Relaxed surfaces of KGdO2 (R-3m)

Miller indices refer to the conventional cell with roughly a = 3.5 Å, c = 18.4 Å. A slab's termination, or an adsorbate's site, needn't be the most stable one. Unless it was free, the lattice is the bulk crystal's, which may come from another functional.

A (10-14) slab (6 Gd, 6 K and 12 O atoms), relaxed in r2SCAN+rVV10:
24
Lattice="3.5042 0 0 0 7.3771 0 0 0 28.6531" pbc="T T F"
K 0 3.322 7.789
O 1.752 5.527 7.925
Gd 0 6.942 8.101
O 1.752 1.157 8.196
O 0 7.156 10.303
Gd 1.752 1.36 10.485
K 1.752 4.978 10.542
O 0 2.855 10.716
O 1.752 1.437 12.84
K 0 6.667 13.039
Gd 0 2.964 13.063
O 1.752 4.505 13.269
O 0 3.099 15.384
K 1.752 0.937 15.615
Gd 1.752 4.64 15.59
O 0 6.167 15.813
O 1.752 4.749 17.938
K 0 2.626 18.111
Gd 0 6.243 18.168
O 1.752 0.448 18.35
O 0 6.447 20.458
Gd 1.752 0.662 20.552
O 0 2.077 20.728
K 1.752 4.282 20.864

A (0001) slab (12 Gd, 12 K and 24 O atoms), relaxed in r2SCAN+rVV10:
48
Lattice="6.0695 0 0 0 7.0084 0 0 0 34.0651" pbc="T T F"
K 6.045 0.194 8.046
K 3.012 5.064 8.046
O 5.025 5.33 9.641
O 1.99 6.935 9.641
O 5.083 1.711 9.747
O 2.048 3.545 9.746
Gd 1.036 1.778 10.822
Gd 4.07 3.479 10.823
Gd 4.032 0.008 10.891
Gd 0.997 5.248 10.89
O 0.003 0.004 12.039
O 3.033 1.765 12.023
O 6.068 3.492 12.023
O 3.037 5.252 12.039
K 2.017 0.007 13.949
K 5.068 1.755 13.942
K 2.032 3.502 13.943
K 5.052 5.249 13.949
O 4.046 0.001 15.859
O 1.013 1.753 15.861
O 4.048 3.503 15.861
O 1.012 5.255 15.859
Gd 6.069 0 17.032
Gd 3.036 1.752 17.033
Gd 0.001 3.504 17.033
Gd 3.034 5.256 17.032
O 5.058 1.751 18.206
O 2.023 3.505 18.206
O 5.057 5.258 18.204
O 2.022 7.007 18.204
K 1.018 1.745 20.116
K 4.053 3.512 20.116
K 1.002 5.259 20.123
K 4.037 7.006 20.122
O 3.032 1.748 22.027
O 6.067 3.508 22.027
O 3.037 5.269 22.042
O 0.002 6.996 22.042
Gd 5.073 1.744 23.175
Gd 2.038 3.513 23.174
Gd 5.033 5.282 23.243
Gd 1.999 6.983 23.242
O 4.021 0.041 24.319
O 0.987 5.215 24.318
O 1.044 1.826 24.424
O 4.079 3.431 24.424
K 3.058 1.559 26.02
K 0.024 3.698 26.019

A (10-17) slab (12 Gd, 12 K and 24 O atoms), relaxed in r2SCAN+rVV10:
48
Lattice="7.0084 0 0 -1.7521 9.3909 0 0 0 27.52" pbc="T T F"
K 5.256 8.941 7.675
O -0.083 7.258 8.606
O 3.584 7.258 8.607
Gd 1.751 5.822 8.889
Gd 5.257 5.707 9.024
O 0.04 4.329 9.165
O 3.463 4.345 9.179
K 1.787 2.333 9.7
K 5.208 2.292 9.712
O -0.003 0.293 10.439
O 3.504 0.299 10.583
Gd 0.011 8.183 10.708
Gd 3.494 8.176 10.713
O 1.75 6.617 10.955
O 5.259 6.595 11.05
K 0.035 4.583 11.843
K 3.47 4.586 11.852
O 5.251 2.566 12.526
O 1.756 2.569 12.576
Gd 0 1.052 12.718
Gd 3.504 1.031 12.759
O -0.018 8.895 12.939
O 3.524 8.894 12.942
K 1.749 6.859 13.761
K 5.259 6.871 13.759
O 0.018 4.834 14.581
O 3.485 4.836 14.578
Gd 1.752 3.287 14.802
Gd 5.256 3.307 14.76
O -0.004 1.77 14.944
O 3.509 1.772 14.994
K -0.035 9.148 15.677
K 3.538 9.145 15.667
O 1.75 7.134 16.47
O 5.258 7.112 16.565
Gd -0.011 5.546 16.811
Gd 3.515 5.553 16.807
O 5.256 4.039 16.936
O 1.755 4.045 17.081
K -0.035 2.006 17.819
K 3.552 2.047 17.807
O 3.545 9.384 18.342
O 1.711 0.009 18.356
Gd 1.75 8.022 18.496
Gd 5.256 7.907 18.63
O 0.082 6.47 18.914
O 3.423 6.471 18.913
K 1.752 4.788 19.844
